Relaxed surfaces of CuBBe2S4 (Pmn21)

Miller indices refer to the conventional cell with roughly a = 6.9 Å, b = 5.9 Å, c = 5.6 Å. A slab's termination, or an adsorbate's site, needn't be the most stable one. Unless it was free, the lattice is the bulk crystal's, which may come from another functional.

A (010) slab (4 B, 8 Be, 4 Cu and 16 S atoms), relaxed in r2SCAN:
32
Lattice="5.6563 0 0 0 6.9291 0 0 0 24.1985" pbc="T T F"
S 0.39 3.465 6.947
S 0.951 0 7.377
Cu 2.498 3.465 7.55
B 2.69 0 7.845
Be 0.105 1.83 8.108
Be 0.105 5.099 8.108
S 3.558 1.583 8.172
S 3.558 5.346 8.172
Be 2.852 1.746 10.215
S 0.739 1.893 10.157
S 0.739 5.037 10.157
Be 2.852 5.183 10.215
B 0.058 3.465 11.034
S 3.755 3.465 10.958
Cu 0 0 11.168
S 3.426 0 11.286
S 0.598 3.465 12.913
Cu 2.828 3.465 13.031
S 0.927 0 13.24
B 2.886 0 13.165
S 3.567 1.572 14.042
Be 0.024 1.719 13.983
Be 0.024 5.21 13.983
S 3.567 5.357 14.042
S 0.73 1.881 16.027
S 0.73 5.048 16.027
Be 2.933 1.634 16.09
Be 2.933 5.295 16.09
B 5.518 3.465 16.353
Cu 5.326 0 16.649
S 3.779 3.465 16.821
S 3.219 0 17.252

A (010) slab (4 B, 8 Be, 4 Cu and 16 S atoms), relaxed in r2SCAN:
32
Lattice="5.6563 0 0 0 6.9291 0 0 0 23.864" pbc="T T F"
S 0.722 1.895 7.018
S 0.722 5.034 7.018
Be 2.603 1.792 7.619
Be 2.603 5.137 7.619
S 3.758 3.465 7.704
B 0.094 3.465 7.891
Cu 0.007 0 8.043
S 3.433 0 8.241
S 0.567 3.465 9.82
Cu 2.826 3.465 9.812
B 2.86 0 10.114
S 0.91 0 10.178
Be 0.031 1.74 10.919
Be 0.031 5.189 10.919
S 3.555 1.584 10.952
S 3.555 5.345 10.952
Be 2.86 1.725 12.945
S 0.727 1.881 12.912
S 0.727 5.048 12.912
Be 2.86 5.204 12.945
S 3.738 3.465 13.686
B 0.032 3.465 13.751
S 3.396 0 14.044
Cu 5.654 0 14.052
S 0.605 3.465 15.623
Cu 2.835 3.465 15.821
B 2.922 0 15.973
S 0.93 0 16.16
Be 5.431 1.672 16.245
Be 5.431 5.257 16.245
S 3.55 1.569 16.846
S 3.55 5.36 16.846

A (100) slab (4 B, 8 Be, 4 Cu and 16 S atoms), relaxed in r2SCAN with the first 16 atoms held:
32
Lattice="5.6563 0 0 0 5.8328 0 0 0 26.4327" pbc="T T F"
B 2.837 1.061 10.535
S 0.883 1.151 10.535
Cu 5.622 4.905 10.535
S 3.386 5.029 10.535
S 3.533 1.946 12.1
Be 5.655 1.908 12.274
Be 2.826 3.925 12.26
S 0.705 3.887 12.434
S 0.558 0.804 13.999
Cu 2.794 0.928 13.999
S 3.711 4.682 13.999
B 0.009 4.772 13.999
S 0.705 3.887 15.565
Be 5.655 1.908 15.724
Be 2.826 3.925 15.739
S 3.533 1.946 15.898
S 0.464 0.806 7.025
S 3.741 4.622 7.022
Cu 2.612 0.651 7.414
B 5.429 5.037 7.535
S 0.719 3.858 8.6
Be 5.641 1.89 8.762
Be 2.852 3.945 8.772
S 3.526 1.955 8.976
S 0.866 1.132 17.469
B 2.839 1.093 17.488
S 3.394 5.042 17.478
Cu 0.005 4.826 17.586
Be 5.535 2.422 18.742
Be 2.499 3.754 18.841
S 3.534 1.971 19.055
S 0.698 3.989 19.599

A (110) slab (6 B, 12 Be, 6 Cu and 24 S atoms), relaxed in r2SCAN:
48
Lattice="5.6563 0 0 0 9.0572 0 0 0 26.7155" pbc="T T F"
S 3.33 8.595 7.144
S 0.757 6.27 7.476
Cu 5.465 8.264 7.47
Be 2.639 6.855 7.897
S 3.545 2.477 8.208
S 0.893 0.747 8.644
B 2.892 0.709 8.579
Be 5.499 2.457 8.691
S 3.753 5.631 9.09
B 0.051 5.755 9.155
Be 2.872 3.823 9.645
S 0.76 3.996 9.567
S 3.546 0.07 10.296
Be 0.008 8.943 10.366
S 0.578 6.932 10.633
Cu 2.823 6.99 10.666
Cu 5.651 3.148 11.531
S 3.41 3.232 11.625
Be 2.85 1.204 11.904
S 0.727 1.041 11.985
Be 0.018 6.324 12.582
S 3.548 6.21 12.7
B 2.858 4.442 13.042
S 0.903 4.5 13.112
S 3.731 0.362 13.603
B 0.03 0.42 13.674
S 0.719 7.709 14.016
Be 2.846 7.596 14.133
S 3.555 3.821 14.73
Be 0.022 3.658 14.812
S 0.582 1.63 15.09
Cu 2.823 1.714 15.185
Cu 5.652 6.929 16.049
S 3.406 6.987 16.083
Be 2.836 4.976 16.35
S 0.718 4.792 16.42
S 3.588 0.866 17.148
Be 0.044 1.039 17.07
B 2.879 8.165 17.561
S 0.925 8.288 17.626
Be 2.67 2.405 18.024
S 3.722 4.115 18.071
B 0.064 4.153 18.136
S 0.717 2.385 18.507
Be 5.467 7.064 18.819
Cu 2.636 5.655 19.245
S 3.585 7.649 19.24
S 0.502 5.324 19.572

A (120) slab (8 B, 16 Be, 8 Cu and 32 S atoms), relaxed in r2SCAN:
64
Lattice="5.6563 0 0 0 15.0357 0 0 0 24.2798" pbc="T T F"
S 0.982 13.113 7.147
S 3.583 14.904 7.231
S 0.756 3.832 7.631
B 2.746 13.327 7.612
Be 5.552 14.713 7.771
S 3.343 6.153 8.026
S 0.424 9.784 8.072
Be 2.631 4.284 8.221
Cu 5.484 5.751 8.254
Be 0.142 11.699 8.537
S 3.583 11.981 8.497
Cu 2.523 10.024 8.635
S 0.781 1.021 8.937
Be 2.88 0.865 9.026
S 3.759 2.729 8.956
B 0.054 2.848 9.079
B 2.852 6.811 9.749
S 0.89 6.877 9.841
Be 0.029 8.794 9.812
S 3.546 8.597 9.999
S 0.743 12.5 10.432
Be 2.857 12.66 10.437
Cu 0.018 14.65 10.543
S 3.429 14.696 10.691
S 0.575 3.525 10.831
Cu 2.822 3.553 10.875
Be 0.003 5.566 11.202
S 3.538 5.704 11.191
S 0.717 9.634 11.693
Be 2.843 9.472 11.766
S 3.744 11.391 11.815
B 0.052 11.414 11.875
B 2.881 0.429 12.405
S 0.916 0.451 12.465
Be 0.015 2.37 12.514
S 3.545 2.209 12.587
S 0.71 6.139 13.089
Be 2.831 6.276 13.078
S 3.403 8.317 13.449
Cu 5.65 8.289 13.405
S 0.601 12.182 13.589
Cu 2.846 12.228 13.737
Be 0.029 14.218 13.843
S 3.571 14.378 13.848
S 0.718 3.245 14.28
S 3.718 4.965 14.439
Be 2.857 3.049 14.468
B 0.023 5.031 14.531
B 2.882 8.994 15.201
S 0.931 9.114 15.324
S 3.609 10.822 15.343
Be 0.052 10.977 15.253
Cu 5.351 1.818 15.645
Be 2.97 0.143 15.743
S 0.755 14.897 15.783
Cu 2.655 6.091 16.026
Be 5.459 7.559 16.059
S 3.252 2.058 16.208
S 0.515 5.689 16.253
Be 2.724 12.166 16.509
S 3.584 8.011 16.649
B 5.574 13.551 16.667
S 0.755 11.974 17.049
S 3.81 13.765 17.133
